Relaxed structures from a DFT study of gaseous ZrCl4(NH3); name: amminetetrachlorozirconium

They can include metastable forms and fragments. An ion may have rearranged or come apart. Learned potentials proposed many of the starting structures.

The neutral form of ZrCl4(NH3) (4 Cl, 3 H, 1 N and 1 Zr atoms, singlet), relaxed in ωB97X-D3(BJ):
9
pbc="F F F"
Zr -0.151 1.043 0.107
Cl -0.503 3.343 0.34
Cl -1.836 0.566 -1.461
Cl -0.511 0.376 2.331
Cl 2.066 1.069 -0.671
N 0.195 -1.331 -0.134
H -0.636 -1.848 0.137
H 0.964 -1.648 0.449
H 0.412 -1.572 -1.097

The cation of ZrCl4(NH3) (4 Cl, 3 H, 1 N and 1 Zr atoms, charge +1, doublet), relaxed in ωB97X-D3(BJ):
9
pbc="F F F"
Zr -0.198 0.928 0.088
Cl 1.027 3.037 -0.158
Cl -1.898 1.021 -1.426
Cl -0.899 0.878 2.256
Cl 2.17 0.772 -0.574
N -0.057 -1.37 -0.034
H -0.958 -1.791 0.197
H 0.623 -1.767 0.614
H 0.191 -1.71 -0.963

The anion of ZrCl4(NH3) (4 Cl, 3 H, 1 N and 1 Zr atoms, charge -1, doublet), relaxed in ωB97X-D3(BJ):
9
pbc="F F F"
Zr -0.042 1.059 0.092
Cl -0.406 3.464 0.438
Cl -1.935 0.745 -1.456
Cl 0.399 0.523 2.456
Cl 2.043 0.634 -1.171
N -0.02 -1.361 -0.069
H -0.84 -1.663 -0.581
H -0.017 -1.764 0.86
H 0.819 -1.637 -0.569

The neutral form of ZrCl3(NH3) (3 Cl, 3 H, 1 N and 1 Zr atoms, doublet), relaxed in ωB97X-D3(BJ):
8
pbc="F F F"
Zr 0.822 0.648 -0.531
Cl -0.244 -0.17 -2.494
Cl 0.151 2.26 1.085
Cl 3.161 0.663 -0.799
N -0.774 -0.703 0.563
H -0.795 -1.649 0.195
H -1.697 -0.301 0.415
H -0.625 -0.748 1.566

The cation of ZrCl3(NH3) (3 Cl, 3 H, 1 N and 1 Zr atoms, charge +1, singlet), relaxed in ωB97X-D3(BJ):
8
pbc="F F F"
Zr 0.681 0.687 -0.526
Cl -0.038 0.534 -2.682
Cl 0.262 2.673 0.51
Cl 2.722 -0.231 -0.103
N -0.725 -0.732 0.56
H -0.701 -1.678 0.174
H -1.7 -0.429 0.513
H -0.501 -0.823 1.554

The anion of ZrCl3(NH3) (3 Cl, 3 H, 1 N and 1 Zr atoms, charge -1, singlet), relaxed in ωB97X-D3(BJ):
8
pbc="F F F"
Zr 0.933 0.448 -0.468
Cl 0.034 -0.899 -2.322
Cl 1.11 1.225 1.86
Cl 2.859 1.496 -1.494
N -1.051 -0.449 0.499
H -0.737 -1.351 0.858
H -1.769 -0.596 -0.2
H -1.379 0.125 1.266
